Relaxed structures: P63/mmc MnTe(10-10) on Pnma BaCu2S2(100)

3 cells of MnTe(10-10) on 2 of BaCu2S2(100), with [1-210] along [010]; the film is strained by +4.7% and −2.7% in the plane and −0.5% along its normal. The learned potential PET-MAD placed the film on the substrate, for up to three pairs of terminations. DFT then relaxed up to 6 Å on each side of the interface, with the rest of the substrate held and the rest of the film rigid, and the same atoms of each slab alone.

The interface (20 Ba, 40 Cu, 42 Mn, 40 S and 42 Te atoms), relaxed in r2SCAN+rVV10:
184
Lattice="4.003 0 0 0 20.6406 0 0 0 64" pbc="T T F"
S 2.999 4.749 7.656
S 2.999 15.069 7.656
Ba 0.996 6.804 8.353
Ba 0.996 17.125 8.353
Ba 3.003 1.929 8.677
Ba 3.003 12.249 8.677
S 0.999 9.922 9.214
S 0.999 20.242 9.214
Cu 2.989 4.747 9.971
Cu 2.989 15.067 9.971
Cu 3.001 9.119 10.118
Cu 3.001 19.439 10.118
S 1.002 3.42 10.653
S 1.002 13.74 10.653
S 3.002 6.902 10.927
S 3.002 17.222 10.927
Cu 1.001 1.106 11.263
Cu 1.001 11.426 11.263
Cu 0.989 5.642 11.533
Cu 0.989 15.963 11.533
S 3.002 0.397 12.194
S 3.002 10.718 12.194
Ba 1 8.5 12.937
Ba 1 18.82 12.937
Ba 3.002 3.335 13.133
Ba 3.002 13.655 13.133
S 1.001 5.578 13.895
S 1.001 15.898 13.895
Cu 3.002 0.453 14.587
Cu 3.002 10.773 14.587
Cu 3.002 6.324 14.828
Cu 3.002 16.644 14.828
S 1.001 1.728 15.162
S 1.001 12.049 15.162
S 3.002 8.592 15.518
S 3.002 18.912 15.518
Cu 1.001 3.996 15.852
Cu 1.001 14.317 15.852
Cu 1.001 9.867 16.094
Cu 1.001 20.188 16.094
S 3.002 4.742 16.785
S 3.002 15.063 16.785
Ba 1.001 6.986 17.547
Ba 1.001 17.306 17.547
Ba 3.002 1.825 17.727
Ba 3.002 12.146 17.727
S 1.001 9.902 18.49
S 1.001 20.223 18.49
Cu 3.002 4.707 19.181
Cu 3.002 15.028 19.181
Cu 3.002 9.156 19.422
Cu 3.002 19.477 19.422
S 1.001 3.432 19.756
S 1.001 13.752 19.756
S 3.002 6.888 20.112
S 3.002 17.209 20.112
Cu 1.001 1.164 20.447
Cu 1.001 11.484 20.447
Cu 1.001 5.613 20.688
Cu 1.001 15.933 20.688
S 3.002 0.418 21.379
S 3.002 10.738 21.379
Ba 1.001 8.495 22.141
Ba 1.001 18.815 22.141
Ba 3.002 3.335 22.322
Ba 3.002 13.655 22.322
S 1.001 5.578 23.084
S 1.001 15.898 23.084
Cu 3.002 0.453 23.775
Cu 3.002 10.773 23.775
Cu 3.002 6.324 24.016
Cu 3.002 16.644 24.016
S 1.001 1.728 24.351
S 1.001 12.049 24.351
S 3.002 8.592 24.707
S 3.002 18.912 24.707
Cu 1.001 3.948 25.014
Cu 1.002 14.318 25.025
Cu 1.001 9.794 25.263
Cu 1.002 20.219 25.321
S 3.003 4.726 25.82
S 3.003 15.055 25.96
Ba 1.002 17.278 26.705
Ba 1.001 6.825 26.766
Ba 3.002 12.13 26.844
Ba 3.004 1.948 26.973
S 1.004 20.231 27.771
S 1.002 9.899 27.898
Cu 3.002 14.947 28.509
Cu 3.006 19.448 28.502
Cu 3.003 9.037 28.555
S 1.003 13.794 28.831
S 1.002 3.256 29.122
Cu 3.003 4.417 29.244
S 3.003 6.828 29.224
S 3.004 17.207 29.219
Cu 0.996 11.485 29.472
Cu 1.002 1.057 29.657
Cu 1.002 6.012 29.912
Cu 0.994 15.855 29.982
Mn 3 14.176 31.432
Mn 3.006 17.824 31.533
Te 1.002 20.018 31.634
Te 0.971 11.978 31.944
Te 0.998 5.521 32.417
Te 1.012 15.971 32.575
Mn 3.003 0.207 33.424
Mn 2.982 10.887 33.548
Mn 3 3.979 33.658
Mn 2.998 7.072 33.666
Te 0.999 2.088 34.542
Te 0.995 8.979 34.553
Te 3.001 19.184 35.687
Te 2.997 12.566 35.753
Te 3 5.536 35.98
Mn 0.998 0.358 36.88
Mn 0.997 10.743 36.908
Mn 0.998 3.761 37.002
Mn 0.998 7.325 37.004
Mn 0.997 14.025 37.098
Mn 0.999 17.733 37.072
Te 2.999 2.109 38.158
Te 2.999 8.99 38.158
Te 2.999 15.87 38.158
Te 0.998 5.55 39.321
Te 0.998 12.43 39.321
Te 0.998 19.31 39.321
Mn 3 0.39 40.51
Mn 2.998 3.829 40.511
Mn 3 7.27 40.51
Mn 2.998 10.71 40.511
Mn 3 14.15 40.51
Mn 2.998 17.59 40.511
Te 0.998 2.109 41.701
Te 0.998 8.99 41.701
Te 0.998 15.87 41.701
Te 2.999 5.55 42.864
Te 2.999 12.43 42.864
Te 2.999 19.31 42.864
Mn 0.999 0.39 44.053
Mn 0.996 3.829 44.054
Mn 0.999 7.27 44.053
Mn 0.996 10.71 44.054
Mn 0.999 14.15 44.053
Mn 0.996 17.59 44.054
Te 2.999 2.109 45.243
Te 2.999 8.99 45.243
Te 2.999 15.87 45.243
Te 0.998 5.55 46.407
Te 0.998 12.43 46.407
Te 0.998 19.31 46.407
Mn 3 0.39 47.596
Mn 2.998 3.829 47.597
Mn 3 7.27 47.596
Mn 2.998 10.71 47.597
Mn 3 14.15 47.596
Mn 2.998 17.59 47.597
Te 0.998 2.109 48.786
Te 0.998 8.99 48.786
Te 0.998 15.87 48.786
Te 2.999 5.55 49.95
Te 2.999 12.43 49.95
Te 2.999 19.31 49.95
Mn 0.997 0.367 51.202
Mn 0.995 3.859 51.204
Mn 0.997 7.247 51.202
Mn 0.995 10.739 51.204
Mn 0.997 14.127 51.202
Mn 0.995 17.62 51.204
Te 2.999 2.11 52.336
Te 2.999 8.99 52.336
Te 2.999 15.871 52.336
Te 1.001 5.549 53.777
Te 1.001 12.429 53.777
Te 1.001 19.31 53.777
Mn 3.008 0.588 54.79
Mn 3.005 3.634 54.788
Mn 3.008 7.468 54.79
Mn 3.005 10.514 54.788
Mn 3.008 14.349 54.79
Mn 3.005 17.394 54.788
Te 1.008 2.112 56.185
Te 1.008 8.992 56.185
Te 1.008 15.872 56.185

The strained slab of P63/mmc MnTe(10-10) alone (42 Mn and 42 Te atoms), relaxed in r2SCAN+rVV10:
84
Lattice="4.003 0 0 0 20.6406 0 0 0 38.4" pbc="T T F"
Te 1.002 5.556 7.271
Te 0.999 12.441 7.27
Te 0.999 19.318 7.27
Mn 3 0.163 8.615
Mn 3.003 4.069 8.614
Mn 3.002 7.043 8.615
Mn 3 10.954 8.613
Mn 3 13.926 8.615
Mn 3 17.831 8.614
Te 0.998 8.998 9.55
Te 0.998 2.116 9.552
Te 0.998 15.879 9.552
Te 3 5.555 11.007
Te 2.999 12.437 11.007
Te 2.999 19.316 11.008
Mn 0.998 0.447 12.066
Mn 0.998 3.782 12.065
Mn 0.998 7.327 12.065
Mn 0.998 10.663 12.064
Mn 0.998 14.208 12.066
Mn 0.998 17.544 12.066
Te 3 2.114 13.304
Te 3 8.994 13.304
Te 3 15.874 13.304
Te 0.998 5.554 14.467
Te 0.998 12.434 14.467
Te 0.998 19.315 14.467
Mn 3.001 0.394 15.656
Mn 2.998 3.834 15.657
Mn 3.001 7.274 15.656
Mn 2.998 10.714 15.657
Mn 3.001 14.155 15.656
Mn 2.998 17.594 15.657
Te 0.998 2.114 16.847
Te 0.998 8.994 16.847
Te 0.998 15.874 16.847
Te 3 5.554 18.01
Te 3 12.434 18.01
Te 3 19.315 18.01
Mn 0.999 0.394 19.199
Mn 0.997 3.834 19.2
Mn 0.999 7.274 19.199
Mn 0.997 10.714 19.2
Mn 0.999 14.155 19.199
Mn 0.997 17.594 19.2
Te 3 2.114 20.39
Te 3 8.994 20.39
Te 3 15.874 20.39
Te 0.998 5.554 21.553
Te 0.998 12.434 21.553
Te 0.998 19.315 21.553
Mn 3.001 0.394 22.742
Mn 2.998 3.834 22.743
Mn 3.001 7.274 22.742
Mn 2.998 10.714 22.743
Mn 3.001 14.155 22.742
Mn 2.998 17.594 22.743
Te 0.998 2.114 23.932
Te 0.998 8.994 23.932
Te 0.998 15.874 23.932
Te 3 5.554 25.096
Te 3 12.434 25.096
Te 3 19.315 25.096
Mn 0.998 0.371 26.348
Mn 0.998 7.252 26.348
Mn 0.998 14.132 26.348
Mn 0.995 3.864 26.35
Mn 0.995 10.744 26.35
Mn 0.995 17.624 26.35
Te 2.999 2.115 27.482
Te 2.999 8.995 27.482
Te 2.999 15.875 27.482
Te 1.002 5.554 28.923
Te 1.002 12.434 28.923
Te 1.002 19.314 28.923
Mn 3.009 0.593 29.936
Mn 3.006 3.638 29.934
Mn 3.009 7.473 29.936
Mn 3.006 10.518 29.934
Mn 3.009 14.353 29.936
Mn 3.006 17.398 29.934
Te 1.008 2.116 31.331
Te 1.008 8.996 31.331
Te 1.008 15.877 31.331

The interface (20 Ba, 40 Cu, 42 Mn, 40 S and 42 Te atoms), relaxed in r2SCAN+rVV10:
184
Lattice="4.003 0 0 0 20.6406 0 0 0 61.44" pbc="T T F"
Cu 3 0.571 6.621
Cu 3 10.891 6.621
S 1 1.627 6.851
S 1 11.947 6.851
Cu 2.996 6.444 7.028
Cu 2.996 16.764 7.028
S 3.004 8.588 7.223
S 3.004 18.908 7.223
Cu 1.001 3.749 7.637
Cu 1.001 14.069 7.637
Cu 1.001 9.752 7.796
Cu 1.001 20.072 7.796
S 3.003 4.676 8.288
S 3.003 14.996 8.288
Ba 0.996 6.991 9.358
Ba 0.996 17.311 9.358
Ba 3.001 1.757 9.475
Ba 3.001 12.077 9.475
S 1 9.885 10.255
S 1 20.205 10.255
Cu 3.001 4.66 10.915
Cu 3.001 14.981 10.915
Cu 3.001 9.134 11.15
Cu 3.001 19.454 11.15
S 1.001 3.432 11.472
S 1.001 13.752 11.472
S 3.002 6.888 11.828
S 3.002 17.209 11.828
Cu 1.001 1.164 12.162
Cu 1.001 11.484 12.162
Cu 1.001 5.613 12.404
Cu 1.001 15.933 12.404
S 3.002 0.418 13.095
S 3.002 10.738 13.095
Ba 1.001 8.495 13.857
Ba 1.001 18.815 13.857
Ba 3.002 3.335 14.037
Ba 3.002 13.655 14.037
S 1.001 5.578 14.8
S 1.001 15.898 14.8
Cu 3.002 0.453 15.491
Cu 3.002 10.773 15.491
Cu 3.002 6.324 15.732
Cu 3.002 16.644 15.732
S 1.001 1.728 16.067
S 1.001 12.049 16.067
S 3.002 8.592 16.423
S 3.002 18.912 16.423
Cu 1.001 3.996 16.757
Cu 1.001 14.317 16.757
Cu 1.001 9.867 16.998
Cu 1.001 20.188 16.998
S 3.002 4.742 17.689
S 3.002 15.063 17.689
Ba 1.001 6.986 18.452
Ba 1.001 17.306 18.452
Ba 3.002 1.825 18.632
Ba 3.002 12.146 18.632
S 1.001 9.902 19.394
S 1.001 20.223 19.394
Cu 3.002 4.707 20.085
Cu 3.002 15.028 20.085
Cu 3.002 9.156 20.327
Cu 3.002 19.477 20.327
S 1.001 3.432 20.661
S 1.001 13.752 20.661
S 3.002 6.888 21.017
S 3.002 17.209 21.017
Cu 1.001 1.164 21.351
Cu 1.001 11.484 21.351
Cu 1.001 5.613 21.592
Cu 1.001 15.933 21.592
S 3.002 0.418 22.283
S 3.002 10.738 22.283
Ba 1.001 8.479 23.031
Ba 1.001 18.808 23.095
Ba 3.001 3.334 23.234
Ba 3.002 13.658 23.268
S 1 5.587 23.92
S 1.001 15.897 23.991
Cu 3.003 10.694 24.64
Cu 3.002 0.453 24.738
Cu 3.001 6.327 24.908
Cu 3.002 16.578 25.029
S 1 1.693 25.298
S 1.001 11.941 25.286
S 3.003 8.531 25.665
S 3.003 18.894 25.703
Cu 0.998 3.942 25.912
Cu 1.002 14.234 26.068
Cu 1.002 9.666 26.212
Cu 1.004 20.199 26.288
S 2.999 4.75 26.688
S 3.003 15.004 26.913
Ba 3.004 11.9 27.71
Ba 1.001 17.314 27.727
Ba 0.997 6.785 27.776
Ba 3.002 1.974 27.943
S 1 20.526 28.641
S 1.003 9.688 28.677
Te 2.998 4.947 30.563
Te 3.003 18.006 30.591
Mn 1.006 10.099 31.009
Te 3.007 12.135 30.978
Mn 1.003 20.118 30.966
Mn 1.002 3.246 31.925
Mn 0.999 6.463 32.046
Mn 1.002 16.945 32.187
Mn 1.005 13.385 32.362
Te 3.005 1.276 32.453
Te 3.001 8.358 32.757
Te 3.004 15.198 33.232
Te 1.001 4.783 34.289
Te 1.002 18.71 34.262
Te 1.002 11.663 34.42
Mn 3.004 9.964 35.325
Mn 3.003 20.366 35.292
Mn 3.002 6.64 35.386
Mn 3.003 3.139 35.537
Mn 3.004 13.429 35.533
Mn 3.003 16.945 35.497
Te 1.002 1.418 36.614
Te 1.002 8.298 36.614
Te 1.002 15.178 36.614
Te 3.003 4.858 37.777
Te 3.003 11.738 37.777
Te 3.003 18.619 37.777
Mn 1 3.138 38.967
Mn 1.003 6.578 38.966
Mn 1 10.018 38.967
Mn 1.003 13.458 38.966
Mn 1 16.898 38.967
Mn 1.003 20.339 38.966
Te 3.003 1.418 40.156
Te 3.003 8.298 40.156
Te 3.003 15.178 40.156
Te 1.001 4.858 41.32
Te 1.001 11.738 41.32
Te 1.001 18.619 41.32
Mn 3.002 3.138 42.51
Mn 3.004 6.578 42.509
Mn 3.002 10.018 42.51
Mn 3.004 13.458 42.509
Mn 3.002 16.898 42.51
Mn 3.004 20.339 42.509
Te 1.002 1.418 43.699
Te 1.002 8.298 43.699
Te 1.002 15.178 43.699
Te 3.003 4.858 44.863
Te 3.003 11.738 44.863
Te 3.003 18.619 44.863
Mn 1 3.138 46.053
Mn 1.003 6.578 46.052
Mn 1 10.018 46.053
Mn 1.003 13.458 46.052
Mn 1 16.898 46.053
Mn 1.003 20.339 46.052
Te 3.003 1.418 47.242
Te 3.003 8.298 47.242
Te 3.003 15.178 47.242
Te 1.001 4.858 48.406
Te 1.001 11.738 48.406
Te 1.001 18.619 48.406
Mn 3 3.167 49.66
Mn 3.003 6.555 49.657
Mn 3 10.048 49.66
Mn 3.003 13.436 49.657
Mn 3 16.928 49.66
Mn 3.003 20.316 49.657
Te 1.001 1.418 50.792
Te 1.001 8.299 50.792
Te 1.001 15.179 50.792
Te 3.006 4.857 52.233
Te 3.006 11.738 52.233
Te 3.006 18.618 52.233
Mn 1.007 2.942 53.244
Mn 1.01 6.777 53.246
Mn 1.007 9.822 53.244
Mn 1.01 13.657 53.246
Mn 1.007 16.702 53.244
Mn 1.01 20.537 53.246
Te 3.013 1.42 54.641
Te 3.013 8.3 54.641
Te 3.013 15.18 54.641

The interface (20 Ba, 40 Cu, 42 Mn, 40 S and 42 Te atoms), relaxed in r2SCAN+rVV10:
184
Lattice="4.003 0 0 0 20.6406 0 0 0 64" pbc="T T F"
Ba 2.999 3.756 7.468
Ba 2.999 14.076 7.468
S 1 5.883 7.94
S 1 16.203 7.94
Cu 3 6.907 8.319
Cu 3 17.227 8.319
Cu 3.002 0.653 8.877
S 0.999 1.858 8.947
Cu 3.002 10.974 8.877
S 0.999 12.179 8.947
S 3.005 8.803 9.508
S 3.005 19.124 9.508
Cu 0.998 4.135 9.852
Cu 0.998 14.455 9.852
Cu 1.003 9.844 10.093
Cu 1.003 20.164 10.093
S 3.001 4.71 10.807
S 3.001 15.03 10.807
Ba 0.999 7.029 11.389
Ba 0.999 17.35 11.389
Ba 3.001 1.825 11.787
Ba 3.001 12.146 11.787
S 1.001 9.932 12.481
S 1.001 20.252 12.481
Cu 3.002 4.707 13.136
Cu 3.002 15.028 13.136
Cu 3.002 9.156 13.377
Cu 3.002 19.477 13.377
S 1.001 3.432 13.712
S 1.001 13.752 13.712
S 3.002 6.888 14.068
S 3.002 17.209 14.068
Cu 1.001 1.164 14.402
Cu 1.001 11.484 14.402
Cu 1.001 5.613 14.643
Cu 1.001 15.933 14.643
S 3.002 0.418 15.334
S 3.002 10.738 15.334
Ba 1.001 8.495 16.097
Ba 1.001 18.815 16.097
Ba 3.002 3.335 16.277
Ba 3.002 13.655 16.277
S 1.001 5.578 17.039
S 1.001 15.898 17.039
Cu 3.002 0.453 17.73
Cu 3.002 10.773 17.73
Cu 3.002 6.324 17.972
Cu 3.002 16.644 17.972
S 1.001 1.728 18.306
S 1.001 12.049 18.306
S 3.002 8.592 18.662
S 3.002 18.912 18.662
Cu 1.001 3.996 18.996
Cu 1.001 14.317 18.996
Cu 1.001 9.867 19.238
Cu 1.001 20.188 19.238
S 3.002 4.742 19.929
S 3.002 15.063 19.929
Ba 1.001 6.986 20.691
Ba 1.001 17.306 20.691
Ba 3.002 1.825 20.871
Ba 3.002 12.146 20.871
S 1.001 9.902 21.634
S 1.001 20.223 21.634
Cu 3.002 4.707 22.325
Cu 3.002 15.028 22.325
Cu 3.002 9.156 22.566
Cu 3.002 19.477 22.566
S 1.001 3.432 22.9
S 1.001 13.752 22.9
S 3.002 6.888 23.256
S 3.002 17.209 23.256
Cu 1.001 1.164 23.59
Cu 1.001 11.484 23.59
Cu 1.001 5.613 23.832
Cu 1.001 15.933 23.832
S 3.003 0.412 24.531
S 3.003 10.723 24.482
Ba 1.002 8.473 25.197
Ba 1.002 18.82 25.218
Ba 3.004 3.312 25.642
Ba 3.005 13.644 25.597
S 1.002 5.621 26.182
S 1.004 15.97 26.154
Cu 3.005 10.734 26.904
Cu 3.005 0.446 27.01
Cu 3.006 16.553 27.137
Cu 3.004 6.181 27.209
S 1.003 11.76 27.438
S 1.003 1.497 27.57
S 3.004 8.442 27.995
Cu 1.003 9.608 28.089
S 3.007 18.756 28.091
Cu 1.005 19.944 28.156
Cu 1.004 13.67 28.587
Cu 1.003 3.434 28.735
S 3.006 14.656 28.804
S 3.005 4.469 29.031
Ba 1.006 16.76 29.643
Ba 1.004 6.645 29.714
Te 3.039 1.702 32.294
Te 3.024 8.459 32.364
Te 3.024 15.683 32.522
Mn 1.035 3.191 33.646
Mn 1.034 0.27 33.694
Mn 1.024 10.085 33.685
Mn 1.024 14.017 33.748
Mn 1.027 7.012 33.856
Mn 1.026 17.132 33.952
Te 3.027 12.04 34.531
Te 3.03 5.121 34.661
Te 3.029 19.012 34.734
Te 1.027 1.758 36.074
Te 1.024 8.641 36.086
Te 1.024 15.457 36.135
Mn 3.027 0.006 37.18
Mn 3.027 3.492 37.164
Mn 3.026 6.852 37.19
Mn 3.026 10.384 37.184
Mn 3.026 13.734 37.218
Mn 3.026 17.267 37.208
Te 1.025 5.18 38.35
Te 1.025 12.061 38.35
Te 1.025 18.941 38.35
Te 3.026 1.74 39.514
Te 3.026 8.621 39.514
Te 3.026 15.501 39.514
Mn 1.024 0.02 40.703
Mn 1.026 3.461 40.703
Mn 1.024 6.9 40.703
Mn 1.026 10.341 40.703
Mn 1.024 13.78 40.703
Mn 1.026 17.221 40.703
Te 3.027 5.18 41.893
Te 3.027 12.061 41.893
Te 3.027 18.941 41.893
Te 1.025 1.74 43.056
Te 1.025 8.621 43.056
Te 1.025 15.501 43.056
Mn 3.025 0.02 44.246
Mn 3.027 3.461 44.245
Mn 3.025 6.9 44.246
Mn 3.027 10.341 44.245
Mn 3.025 13.78 44.246
Mn 3.027 17.221 44.245
Te 1.025 5.18 45.436
Te 1.025 12.061 45.436
Te 1.025 18.941 45.436
Te 3.026 1.74 46.599
Te 3.026 8.621 46.599
Te 3.026 15.501 46.599
Mn 1.024 0.02 47.789
Mn 1.026 3.461 47.788
Mn 1.024 6.9 47.789
Mn 1.026 10.341 47.788
Mn 1.024 13.78 47.789
Mn 1.026 17.221 47.788
Te 3.027 5.18 48.979
Te 3.027 12.061 48.979
Te 3.027 18.941 48.979
Te 1.025 1.74 50.142
Te 1.025 8.621 50.142
Te 1.025 15.501 50.142
Mn 3.023 0.05 51.397
Mn 3.026 3.438 51.394
Mn 3.023 6.93 51.397
Mn 3.026 10.318 51.394
Mn 3.023 13.81 51.397
Mn 3.026 17.198 51.394
Te 1.025 5.181 52.529
Te 1.025 12.061 52.529
Te 1.025 18.941 52.529
Te 3.03 1.74 53.969
Te 3.03 8.62 53.969
Te 3.03 15.5 53.969
Mn 1.034 3.659 54.983
Mn 1.031 6.705 54.981
Mn 1.034 10.539 54.983
Mn 1.031 13.585 54.981
Mn 1.034 17.419 54.983
Mn 1.031 20.465 54.981
Te 3.037 5.183 56.377
Te 3.037 12.063 56.377
Te 3.037 18.943 56.377
